Relaxed structures from a DFT study of a regular O atom near the interface of amorphous HfO2 on amorphous InGaZn4O7

They can include metastable forms and reference structures, such as a clean host or a free molecule. Learned potentials proposed many of the starting structures, and made any amorphous part.

A reaction's end (Ga11HHf40In11O157Zn44, charge +1), relaxed in r2SCAN:
264
Lattice="11 0 0 0 11 0 0 0 26.5684" pbc="T T T"
O 4.396 8.628 0.141
O 10.958 7.123 0.563
O 2.961 6.48 0.651
In 1.456 2.523 0.852
O 6.786 8.974 0.9
O 9.714 9.498 0.88
Zn 0.148 10.791 1.045
Zn 7.342 7.109 1.109
O 6.173 5.553 1.314
Zn 5.895 1.804 1.438
Zn 2.848 8.372 1.421
O 1.297 4.487 1.481
O 1.861 9.974 1.455
O 5.171 10.985 1.534
In 7.989 10.52 1.587
O 10.845 1.572 2.032
Zn 4.414 6 1.956
Zn 3.32 0.06 2.148
Zn 10.156 7.925 2.183
O 7.783 1.443 2.331
O 2.611 1.857 2.481
Zn 5.543 9.135 2.472
O 5.386 3.254 2.592
O 8.897 4.122 2.684
Zn 6.924 4.369 2.684
Ga 9.289 2.357 2.785
O 8.415 7.25 2.791
O 4.238 7.806 2.85
Zn 1.454 5.17 3.232
O 3.434 5.428 3.615
O 7.039 9.943 3.575
Zn 0.975 1.828 3.718
In 3.713 3.215 3.736
O 0.094 6.488 3.675
O 10.251 9.158 3.917
O 3.96 10.571 4.01
In 9.035 5.703 4.13
Zn 5.766 0.218 4.354
Zn 8.193 8.67 4.449
O 9.944 1.867 4.528
O 1.7 3.516 4.456
Ga 3.636 7.078 4.545
O 7.082 4.871 4.62
O 2.176 8.336 4.581
Zn 10.118 10.926 4.713
Ga 0.387 7.938 4.782
O 5.004 2.042 5.019
O 1.24 0.283 5.097
Ga 2.712 10.023 5.169
Zn 6.34 3.344 5.424
O 8.251 7.185 5.686
O 5.022 7.372 5.711
Zn 1.016 4.669 5.929
O 10.019 4.947 5.891
Zn 9.532 3.053 6.108
Zn 6.506 6.136 6.069
O 8.876 10.373 6.101
O 2.309 6.069 6.324
O 5.979 10.825 6.366
Ga 1.14 1.339 6.642
O 0.058 7.926 6.588
Zn 4.634 1.274 6.741
O 7.733 2.399 6.72
Zn 5.34 8.974 6.735
O 5.323 4.505 6.846
Ga 7.659 0.479 6.915
O 3.268 9.482 6.887
O 0.425 2.983 6.959
In 9.449 6.55 7.341
O 2.815 1.12 7.393
Zn 10.163 9.551 7.375
Zn 3.686 5.295 7.454
Zn 1.976 7.654 7.544
O 0.056 0.299 7.723
O 7.613 5.494 7.987
In 6.546 3.619 8.349
O 6.326 8.328 8.341
O 5.186 1.994 8.478
Ga 2.638 10.451 8.462
O 7.673 0.228 8.728
Zn 0.643 3.904 8.725
O 10.604 5.529 8.822
O 3.509 6.896 8.848
O 9.391 8.362 8.775
O 1.449 9.067 8.845
O 2.598 4.148 8.898
Zn 3.279 2.339 9.176
Ga 0.212 0.949 9.447
Zn 4.62 8.368 9.458
Zn 5.743 0.523 9.583
In 6.692 6.459 9.57
O 4.177 10.252 9.587
O 2.011 0.763 9.824
In 7.689 9.314 9.8
O 10.695 2.636 9.88
O 5.352 4.869 10.039
O 7.279 2.985 10.311
In 10.953 8.95 10.323
Zn 8.268 1.269 10.412
In 3.303 5.513 10.437
O 10.075 10.893 10.392
Ga 10.213 5.966 10.529
O 8.377 6.054 10.925
O 6.054 7.98 10.859
O 4.013 2.084 11.023
O 0.513 7.1 11.117
O 6.879 10.95 11.084
Zn 5.489 3.304 11.329
Zn 8.068 4.216 11.495
O 8.941 8.834 11.496
In 3.322 10.981 11.519
Zn 10.718 2.537 11.809
O 10.415 4.575 11.901
O 1.569 9.804 11.912
O 2.319 4.59 12.083
O 3.714 6.887 12.09
Zn 2.095 7.988 12.169
O 9.043 1.569 12.291
Zn 9.396 10.593 12.262
Zn 2.723 2.644 12.409
Zn 8.278 7.417 12.603
Ga 5.167 7.947 12.584
O 4.704 9.733 12.575
H 9.797 4.721 12.655
Zn 6.375 10.778 12.946
O 1.006 1.82 12.993
O 5.195 4.005 13.144
Zn 0.848 5.458 13.165
O 3.725 0.94 13.449
O 8.226 4.104 13.424
O 6.535 7.013 13.433
Zn 3.584 5.109 13.619
Zn 1.046 10.861 13.719
O 6.551 1.62 13.788
O 1.432 7.192 13.789
Ga 8.279 2.279 13.876
O 9.547 6.653 13.889
O 10.222 9.958 13.874
Zn 6.528 5.072 13.993
O 7.199 9.577 14.258
O 2.956 3.208 14.381
Zn 10.756 8.11 14.354
O 10.963 4.32 14.615
Zn 4.082 10.269 14.603
Hf 4.813 2.229 14.683
O 4.538 8.231 14.727
O 2.192 9.731 14.9
Hf 1.142 2.709 15.005
O 9.359 1.533 15.164
Hf 9.319 5.3 15.409
O 3.118 5.764 15.402
Hf 8.766 10.312 15.379
Hf 2.608 7.733 15.464
Hf 6.519 7.849 15.545
O 1.014 0.874 15.61
O 7.297 5.895 15.611
O 4.775 0.695 16.021
O 5.114 3.788 16.002
O 8.221 3.743 16.149
O 8.494 8.345 16.121
O 0.668 7.9 16.174
O 7.556 0.468 16.522
O 10.297 9.994 16.605
O 1.839 3.345 16.805
Hf 1.349 10.313 16.898
O 5.383 6.587 16.998
O 5.9 9.115 17.017
Hf 3.396 4.661 17.114
Hf 8.754 2.068 17.208
O 9.843 6.045 17.166
O 2.926 8.817 17.211
Hf 6.608 4.703 17.364
Hf 10.143 8.059 17.501
Hf 5.868 0.086 17.672
O 10.248 3.527 18.036
O 1.974 0.746 18.097
Hf 4.494 7.94 18.208
O 10.175 1.039 18.283
O 7.259 2.873 18.293
O 2.983 6.257 18.286
Hf 0.911 2.336 18.53
O 4.892 4.271 18.478
O 7.679 5.784 18.71
O 0.353 9.435 18.66
O 8.765 8.688 18.92
O 7.516 0.309 18.992
O 4.754 9.899 18.974
O 5.111 1.508 19.207
O 2.319 3.831 19.213
Hf 9.545 5.104 19.197
O 0.316 6.902 19.329
Hf 9.381 10.623 19.579
O 5.66 7.437 19.837
Hf 4.191 3.248 20.088
Hf 1.847 5.697 20.088
Hf 7.208 1.995 20.31
Hf 7.674 7.736 20.323
O 8.652 3.633 20.363
Hf 1.083 8.785 20.392
O 0.627 2.014 20.523
O 2.781 7.588 20.599
O 2.404 10.332 20.573
Hf 4.361 10.989 20.561
O 10.946 4.693 20.729
O 8.985 1.132 20.848
O 8.979 6.414 20.921
O 5.905 3.433 21.098
O 10.886 10.358 21.067
O 3.337 1.692 21.18
O 3.581 5.015 21.185
O 8.36 9.533 21.289
O 6.171 0.536 21.432
Hf 10.006 2.749 21.586
Hf 4.697 7.396 21.676
Hf 1.587 0.733 21.85
O 4.712 9.463 21.895
O 10.954 7.997 22.072
O 6.713 8.008 22.176
O 1.413 5.959 22.303
Hf 10.221 5.913 22.468
O 5.748 5.897 22.644
O 7.87 2.555 22.663
Hf 6.585 10.065 22.738
Hf 9.893 9.884 22.865
O 10.84 1.169 22.951
O 1.743 3.268 22.96
Hf 6.547 4.081 22.968
O 1.635 9.733 23.017
Hf 2.963 4.694 23.139
O 10.31 3.962 23.205
O 8.282 5.505 23.429
O 3.571 7.303 23.362
Hf 1.538 7.72 23.476
O 4.63 3.492 23.628
O 8.287 10.906 23.564
O 2.364 1.005 23.793
O 8.836 8.285 23.796
Hf 7.113 7.087 24.104
O 5.73 0.597 24.23
Hf 0.548 2.484 24.493
O 10.959 6.728 24.483
O 6.045 8.896 24.515
Hf 7.762 1.524 24.665
O 10.782 9.687 24.754
Hf 4.062 1.902 24.86
Zn 9.145 4.161 24.9
O 2.459 5.695 24.853
O 7.189 3.595 24.966
Hf 1.845 10.443 25.02
O 9.549 2.111 25.108
O 5.602 6.122 25.256
O 2.149 8.421 25.296
Hf 3.92 7.177 25.47
O 2.404 2.926 25.597
O 10.99 4.116 25.746
Hf 9.851 8.106 25.654
O 3.669 0.043 25.774
O 8.194 6.996 25.916
O 0.814 0.898 26.056
Hf 5.563 10.196 26.066
O 7.288 0.404 26.323
Zn 5.914 4.409 26.262
O 5.124 2.609 26.38
Hf 1.099 5.653 26.408

A reaction's end (Ga11HHf40In11O157Zn44, charge +1), relaxed in r2SCAN:
264
Lattice="11 0 0 0 11 0 0 0 26.5684" pbc="T T T"
O 4.392 8.636 0.151
O 10.96 7.128 0.563
O 2.964 6.481 0.653
In 1.463 2.523 0.857
O 6.784 8.972 0.9
O 9.713 9.501 0.876
Zn 0.149 10.793 1.044
Zn 7.344 7.108 1.109
O 6.174 5.553 1.315
Zn 5.899 1.804 1.44
Zn 2.85 8.37 1.44
O 1.862 9.974 1.448
O 1.299 4.487 1.479
O 5.173 10.985 1.535
In 7.988 10.515 1.593
O 10.848 1.572 2.025
Zn 4.416 5.997 1.962
Zn 3.321 0.056 2.147
Zn 10.159 7.925 2.183
O 7.784 1.44 2.332
O 2.617 1.853 2.479
Zn 5.54 9.126 2.478
O 5.385 3.253 2.589
O 8.897 4.12 2.67
Zn 6.924 4.364 2.682
Ga 9.29 2.356 2.778
O 8.417 7.248 2.785
O 4.237 7.796 2.859
Zn 1.456 5.166 3.233
O 3.437 5.417 3.612
O 7.04 9.937 3.572
Zn 0.976 1.825 3.715
In 3.717 3.209 3.74
O 0.096 6.486 3.664
O 10.254 9.154 3.908
O 3.966 10.558 4.002
In 9.036 5.697 4.12
Zn 5.768 0.212 4.352
O 1.702 3.512 4.448
O 9.945 1.86 4.516
Zn 8.195 8.669 4.45
O 7.086 4.858 4.618
Ga 3.629 7.056 4.562
O 2.179 8.328 4.572
Zn 10.125 10.921 4.704
Ga 0.39 7.934 4.774
O 5.006 2.029 5.016
O 1.249 0.275 5.081
Ga 2.719 10.012 5.163
Zn 6.345 3.33 5.421
O 8.253 7.178 5.675
O 5.029 7.356 5.709
Zn 1.016 4.663 5.923
O 10.02 4.934 5.871
Zn 9.531 3.042 6.099
Zn 6.508 6.117 6.073
O 8.875 10.364 6.085
O 2.325 6.063 6.302
O 5.979 10.811 6.361
Ga 1.152 1.322 6.631
O 0.065 7.917 6.578
Zn 4.638 1.262 6.742
O 7.734 2.382 6.714
Zn 5.344 8.959 6.731
O 5.312 4.477 6.839
Ga 7.658 0.464 6.909
O 0.427 2.963 6.931
O 3.276 9.47 6.881
In 9.446 6.54 7.324
O 2.821 1.105 7.391
Zn 10.157 9.537 7.356
Zn 3.681 5.273 7.459
Zn 1.972 7.634 7.543
O 0.085 0.259 7.704
O 7.606 5.474 7.963
In 6.537 3.601 8.346
O 6.324 8.307 8.337
O 5.191 1.969 8.485
Ga 2.648 10.438 8.459
O 7.675 0.2 8.72
Zn 0.633 3.865 8.705
O 10.661 5.539 8.747
O 9.393 8.353 8.754
O 2.589 4.122 8.889
O 3.499 6.87 8.85
O 1.471 9.047 8.852
Zn 3.297 2.328 9.192
Ga 0.222 0.905 9.43
Zn 4.612 8.348 9.449
Zn 5.755 0.498 9.588
In 6.682 6.435 9.56
O 4.182 10.238 9.591
O 2.021 0.758 9.827
O 10.646 2.579 9.807
In 7.695 9.284 9.8
O 5.337 4.849 10.023
O 7.301 2.973 10.302
In 10.95 8.912 10.301
Zn 8.29 1.244 10.383
In 3.277 5.487 10.44
O 10.084 10.849 10.367
Ga 10.271 5.914 10.474
O 8.4 6.095 10.842
O 6.043 7.965 10.85
O 4.032 2.095 11.047
O 0.529 7.081 11.106
O 6.899 10.931 11.085
Zn 5.54 3.323 11.345
Zn 8.377 4.175 11.272
O 8.949 8.813 11.498
In 3.325 10.979 11.524
O 10.33 4.525 11.747
Zn 10.769 2.6 11.752
O 1.584 9.792 11.926
O 2.244 4.6 12.074
O 3.721 6.86 12.106
Zn 2.091 7.962 12.169
Zn 9.428 10.566 12.244
O 9.086 1.541 12.256
Zn 2.706 2.669 12.391
Zn 8.312 7.339 12.551
Ga 5.171 7.935 12.569
O 4.711 9.725 12.58
Zn 6.387 10.745 12.942
O 0.991 1.833 12.982
Zn 0.546 5.484 13.065
O 5.188 4.019 13.158
O 8.185 4.021 13.334
H 9.102 4.373 13.331
O 6.557 7.031 13.428
O 3.699 0.924 13.467
Zn 3.489 5.138 13.583
Zn 1.051 10.873 13.714
O 6.536 1.617 13.759
Ga 8.286 2.153 13.825
O 1.411 7.137 13.764
O 9.561 6.609 13.895
O 10.225 9.951 13.877
Zn 6.474 5.118 13.998
Zn 10.759 8.106 14.344
O 7.204 9.588 14.3
O 2.936 3.221 14.372
O 10.824 4.298 14.639
Zn 4.073 10.252 14.602
Hf 4.789 2.238 14.664
O 4.537 8.231 14.744
O 2.161 9.726 14.915
Hf 1.107 2.743 14.981
O 9.36 1.521 15.155
O 3.135 5.77 15.409
Hf 2.567 7.717 15.446
Hf 8.798 10.268 15.411
Hf 6.523 7.867 15.545
O 1.032 0.916 15.611
Hf 9.347 5.416 15.573
O 7.305 5.897 15.596
O 4.79 0.707 16.016
O 5.103 3.781 16.003
O 8.543 8.303 16.132
O 8.271 3.799 16.162
O 0.637 7.729 16.155
O 7.599 0.445 16.548
O 10.39 9.952 16.573
O 1.79 3.4 16.793
Hf 1.404 10.379 16.922
O 5.398 6.594 16.998
O 5.918 9.124 17.025
Hf 3.38 4.67 17.108
Hf 8.771 2.091 17.186
O 2.904 8.818 17.201
O 9.847 6.071 17.347
Hf 6.584 4.697 17.359
Hf 10.236 8.085 17.574
Hf 5.879 0.098 17.671
O 2.011 0.823 18.103
O 10.218 3.528 18.068
Hf 4.493 7.952 18.196
O 10.174 1.035 18.258
O 7.257 2.855 18.27
O 2.995 6.271 18.295
Hf 0.902 2.384 18.539
O 4.878 4.27 18.474
O 7.612 5.757 18.732
O 0.401 9.505 18.674
O 8.788 8.711 18.926
O 7.497 0.286 19.023
O 4.727 9.924 18.953
O 5.12 1.523 19.218
O 2.307 3.857 19.216
Hf 9.463 5.079 19.252
O 0.394 7.023 19.371
Hf 9.385 10.648 19.588
O 5.66 7.482 19.835
Hf 4.184 3.265 20.093
Hf 1.854 5.734 20.094
Hf 7.185 1.986 20.306
Hf 7.669 7.782 20.329
O 8.608 3.627 20.396
Hf 1.099 8.812 20.421
O 0.607 2.039 20.529
Hf 4.36 0.005 20.557
O 2.8 7.613 20.624
O 2.408 10.372 20.576
O 10.924 4.734 20.725
O 8.973 1.147 20.85
O 8.97 6.445 20.912
O 5.899 3.438 21.103
O 10.881 10.379 21.081
O 3.336 1.713 21.182
O 3.582 5.032 21.186
O 8.358 9.552 21.297
O 6.161 0.555 21.45
Hf 9.987 2.752 21.613
Hf 4.7 7.413 21.681
Hf 1.586 0.763 21.853
O 4.713 9.48 21.895
O 10.949 8.012 22.089
O 6.714 8.026 22.185
O 1.414 5.972 22.303
Hf 10.216 5.938 22.473
O 5.753 5.907 22.643
O 7.875 2.561 22.685
Hf 6.574 10.083 22.756
Hf 9.889 9.892 22.876
O 10.834 1.191 22.956
O 1.743 3.276 22.962
Hf 6.548 4.089 22.97
O 1.642 9.739 23.011
Hf 2.963 4.705 23.141
O 10.311 3.981 23.21
O 8.283 5.519 23.419
O 3.577 7.312 23.368
Hf 1.542 7.728 23.483
O 4.631 3.503 23.632
O 8.285 10.917 23.574
O 2.364 1.015 23.794
O 8.834 8.294 23.802
Hf 7.111 7.095 24.106
O 5.731 0.602 24.235
Hf 0.549 2.497 24.503
O 10.959 6.736 24.485
O 6.039 8.901 24.522
Hf 7.763 1.536 24.679
O 10.787 9.692 24.756
Hf 4.064 1.91 24.862
Zn 9.146 4.176 24.905
O 2.458 5.705 24.852
O 7.194 3.612 24.972
Hf 1.848 10.45 25.021
O 9.551 2.122 25.117
O 5.602 6.129 25.258
O 2.152 8.43 25.298
Hf 3.922 7.185 25.477
O 2.407 2.935 25.601
O 10.991 4.126 25.746
Hf 9.851 8.111 25.659
O 3.669 0.052 25.776
O 8.198 6.994 25.915
O 0.817 0.905 26.054
Hf 5.561 10.202 26.077
O 7.289 0.407 26.329
Zn 5.916 4.416 26.267
O 5.133 2.611 26.377
Hf 1.103 5.659 26.413

A reaction's end (Ga11HHf40In11O157Zn44, charge +1), relaxed in r2SCAN:
264
Lattice="11 0 0 0 11 0 0 0 26.5684" pbc="T T T"
O 4.374 8.619 0.15
O 10.941 7.113 0.553
O 2.945 6.471 0.662
In 1.468 2.503 0.856
O 6.769 8.967 0.91
O 9.71 9.492 0.871
Zn 7.335 7.107 1.114
Zn 0.154 10.776 1.058
O 6.174 5.546 1.315
Zn 5.901 1.791 1.425
O 1.283 4.467 1.481
Zn 2.849 8.359 1.46
O 1.853 9.957 1.506
O 5.165 10.977 1.532
In 7.985 10.51 1.582
O 10.857 1.562 2.027
Zn 4.423 6.007 1.963
Zn 3.322 0.048 2.165
Zn 10.17 7.925 2.178
O 7.795 1.434 2.322
O 2.628 1.849 2.48
Zn 5.536 9.135 2.502
O 5.403 3.239 2.578
O 8.906 4.116 2.666
Zn 6.931 4.36 2.686
Ga 9.3 2.351 2.774
O 8.427 7.247 2.781
O 4.242 7.792 2.873
Zn 1.476 5.166 3.223
O 3.454 5.41 3.61
O 7.051 9.944 3.577
Zn 0.987 1.83 3.716
In 3.74 3.205 3.734
O 0.118 6.499 3.653
O 10.261 9.163 3.911
O 4.001 10.567 4.017
In 9.059 5.694 4.11
Zn 5.8 0.235 4.367
O 1.726 3.512 4.444
Zn 8.209 8.659 4.422
O 9.961 1.868 4.514
O 7.106 4.872 4.615
Ga 3.631 7.042 4.588
O 2.196 8.341 4.571
Zn 10.141 10.93 4.711
Ga 0.409 7.948 4.766
O 5.041 2.052 5.026
O 1.277 0.286 5.083
Ga 2.742 10.019 5.166
Zn 6.378 3.353 5.456
O 8.287 7.188 5.665
O 5.053 7.369 5.711
Zn 1.058 4.675 5.911
O 10.062 4.947 5.859
Zn 9.571 3.055 6.098
Zn 6.541 6.137 6.074
O 8.916 10.397 6.118
O 2.38 6.082 6.265
O 6.017 10.837 6.379
Ga 1.202 1.335 6.631
O 0.107 7.93 6.578
O 7.777 2.413 6.734
Zn 5.381 8.978 6.721
Zn 4.687 1.296 6.76
Ga 7.696 0.496 6.931
O 0.467 2.972 6.923
O 5.376 4.498 6.869
O 3.284 9.475 6.889
In 9.487 6.557 7.307
O 2.871 1.125 7.397
Zn 3.734 5.301 7.441
Zn 10.197 9.547 7.364
Zn 2.02 7.665 7.534
O 0.169 0.244 7.712
O 7.662 5.508 7.967
O 6.376 8.341 8.324
In 6.612 3.638 8.396
O 5.251 2.011 8.501
Ga 2.664 10.45 8.466
O 7.716 0.257 8.747
Zn 0.68 3.878 8.695
O 10.694 5.546 8.729
O 3.549 6.895 8.807
O 9.43 8.366 8.764
O 2.632 4.15 8.876
O 1.511 9.043 8.896
Zn 3.337 2.356 9.185
Ga 0.254 0.911 9.432
Zn 4.66 8.368 9.422
Zn 5.779 0.521 9.593
In 6.75 6.463 9.568
O 4.216 10.256 9.584
O 2.058 0.78 9.828
O 10.682 2.592 9.776
In 7.736 9.334 9.794
O 5.386 4.891 10.03
In 10.966 8.918 10.326
Zn 8.276 1.335 10.427
O 7.378 3.097 10.395
In 3.35 5.522 10.41
Ga 10.245 5.889 10.441
O 10.12 10.874 10.39
O 6.103 8.011 10.829
O 8.424 6.1 10.882
O 4.067 2.119 11.038
O 0.529 7.051 11.116
O 6.918 10.972 11.099
Zn 5.58 3.345 11.35
In 3.362 0.009 11.507
O 8.975 8.853 11.498
Zn 8.389 4.249 11.62
Zn 10.762 2.587 11.708
O 10.431 4.54 11.766
O 1.589 9.843 11.916
O 3.737 6.945 12.014
O 2.35 4.62 12.058
Zn 2.181 8.07 12.182
Zn 9.42 10.624 12.248
O 9.078 1.601 12.302
Zn 2.729 2.666 12.385
Zn 8.321 7.386 12.55
Ga 5.21 7.955 12.525
O 4.718 9.734 12.58
Zn 0.757 5.681 12.75
Zn 6.388 10.779 12.949
O 0.994 1.849 12.954
O 5.146 4 13.166
O 6.558 7.03 13.404
O 3.709 0.932 13.451
O 8.188 4.104 13.548
H 10.324 4.131 13.656
Zn 3.501 5.068 13.653
O 1.442 7.201 13.749
Zn 1.058 10.841 13.679
O 6.54 1.609 13.799
Ga 8.264 2.267 13.882
Zn 6.485 5.098 13.935
O 9.554 6.68 13.899
O 10.21 9.976 13.88
O 7.171 9.59 14.298
O 2.919 3.176 14.392
Zn 10.768 8.128 14.355
O 10.79 4.237 14.511
Zn 4.072 10.257 14.595
Hf 4.795 2.225 14.685
O 4.525 8.215 14.738
O 2.184 9.701 14.889
Hf 1.113 2.64 14.981
O 9.357 1.563 15.193
Hf 9.176 5.391 15.429
O 3.073 5.737 15.423
Hf 8.764 10.307 15.394
Hf 2.593 7.709 15.455
Hf 6.484 7.883 15.539
O 1.043 0.829 15.56
O 7.215 5.913 15.607
O 4.758 0.683 16.019
O 5.05 3.761 16.038
O 8.492 8.33 16.122
O 8.178 3.787 16.224
O 0.657 7.865 16.17
O 7.55 0.466 16.537
O 10.309 9.979 16.599
O 1.708 3.374 16.768
Hf 1.357 10.289 16.897
O 5.344 6.585 17.015
O 5.886 9.114 17.035
Hf 3.329 4.636 17.137
Hf 8.714 2.09 17.227
O 9.809 6.04 17.178
O 2.909 8.808 17.204
Hf 6.545 4.703 17.388
Hf 10.145 8.052 17.514
Hf 5.845 0.086 17.68
O 1.941 0.763 18.063
O 10.197 3.521 18.077
Hf 4.463 7.93 18.218
O 10.137 1.031 18.278
O 7.206 2.862 18.323
O 2.941 6.25 18.293
Hf 0.86 2.333 18.535
O 4.841 4.275 18.499
O 7.635 5.788 18.721
O 0.361 9.427 18.654
O 8.755 8.685 18.924
O 7.478 0.297 19.013
O 4.721 9.898 18.974
O 5.072 1.501 19.214
O 2.288 3.824 19.178
Hf 9.498 5.105 19.214
O 0.282 6.902 19.328
Hf 9.345 10.625 19.584
O 5.63 7.438 19.846
Hf 4.155 3.237 20.1
Hf 1.811 5.691 20.09
Hf 7.173 1.991 20.329
Hf 7.645 7.74 20.325
O 8.61 3.642 20.39
Hf 1.059 8.783 20.4
O 0.597 2.013 20.524
O 2.752 7.58 20.603
O 2.373 10.334 20.562
Hf 4.331 10.984 20.564
O 10.916 4.691 20.732
O 8.958 1.136 20.851
O 8.947 6.419 20.928
O 5.867 3.427 21.108
O 10.855 10.355 21.064
O 3.302 1.685 21.186
O 3.531 4.991 21.186
O 8.327 9.534 21.29
O 6.136 0.532 21.442
Hf 9.978 2.751 21.592
Hf 4.669 7.397 21.686
Hf 1.557 0.728 21.853
O 4.679 9.46 21.904
O 10.925 7.994 22.073
O 6.684 8.007 22.181
O 1.381 5.954 22.307
Hf 10.187 5.914 22.479
O 5.716 5.892 22.64
O 7.832 2.545 22.668
Hf 6.553 10.062 22.748
Hf 9.862 9.878 22.864
O 10.812 1.164 22.954
O 1.703 3.259 22.963
Hf 6.518 4.08 22.975
O 1.619 9.725 23.002
Hf 2.926 4.684 23.146
O 10.274 3.96 23.21
O 8.248 5.502 23.431
O 3.541 7.29 23.366
Hf 1.509 7.714 23.478
O 4.599 3.489 23.631
O 8.259 10.901 23.567
O 2.348 0.998 23.786
O 8.809 8.281 23.795
Hf 7.085 7.084 24.109
O 5.705 0.591 24.234
Hf 0.518 2.476 24.503
O 10.928 6.722 24.476
O 6.019 8.891 24.52
Hf 7.735 1.52 24.668
O 10.767 9.674 24.741
Hf 4.044 1.892 24.859
Zn 9.118 4.157 24.91
O 2.43 5.688 24.86
O 7.166 3.592 24.971
Hf 1.827 10.436 25.007
O 9.523 2.103 25.114
O 5.575 6.115 25.258
O 2.129 8.419 25.293
Hf 3.891 7.17 25.48
O 2.38 2.919 25.592
O 10.963 4.112 25.744
Hf 9.831 8.1 25.651
O 3.644 0.035 25.778
O 8.174 6.992 25.914
O 0.801 0.882 26.054
Hf 5.538 10.187 26.08
O 7.266 0.399 26.326
Zn 5.893 4.404 26.272
O 5.103 2.602 26.377
Hf 1.08 5.636 26.419
